Relaxed surfaces of ZrLu2N3 (I4/mmm)

Miller indices refer to the conventional cell with roughly a = 3.3 Å, c = 14.1 Å. A slab's termination, or an adsorbate's site, needn't be the most stable one. Unless it was free, the lattice is the bulk crystal's, which may come from another functional.

A (001) slab (4 Lu, 6 N and 2 Zr atoms), relaxed in r2SCAN:
12
Lattice="3.3058 0 0 0 3.3058 0 0 0 26.8934" pbc="T T F"
Lu 0 0 7.681
N 1.653 1.653 7.703
N 0 0 9.921
Zr 1.653 1.653 9.971
N 1.653 1.653 12.238
Lu 0 0 12.282
Lu 1.653 1.653 14.612
N 0 0 14.655
Zr 0 0 16.923
N 1.653 1.653 16.972
N 0 0 19.19
Lu 1.653 1.653 19.213

A (110) slab (10 Lu, 15 N and 5 Zr atoms), relaxed in r2SCAN:
30
Lattice="4.6751 0 0 -2.3376 6.9965 0 0 0 24.5902" pbc="T T F"
N 0 2.252 7.63
Lu 2.338 2.311 7.648
Lu 0 4.685 7.648
N 2.338 4.745 7.63
N 2.338 0 7.696
Zr 0 0 7.806
N 2.338 2.296 9.914
N 0 4.701 9.914
N 0 0 9.961
Zr 2.338 0 9.983
Lu 0 2.343 9.977
Lu 2.338 4.654 9.977
Zr 0 0 12.295
N 2.338 0 12.295
N 0 2.302 12.295
Lu 2.338 2.324 12.295
Lu 0 4.673 12.295
N 2.338 4.694 12.295
N 0 0 14.629
Zr 2.338 0 14.607
Lu 0 2.343 14.613
Lu 2.338 4.654 14.613
N 2.338 2.296 14.677
N 0 4.701 14.677
Zr 0 0 16.785
N 2.338 0 16.894
Lu 2.338 2.311 16.942
Lu 0 4.685 16.942
N 0 2.252 16.96
N 2.338 4.745 16.96
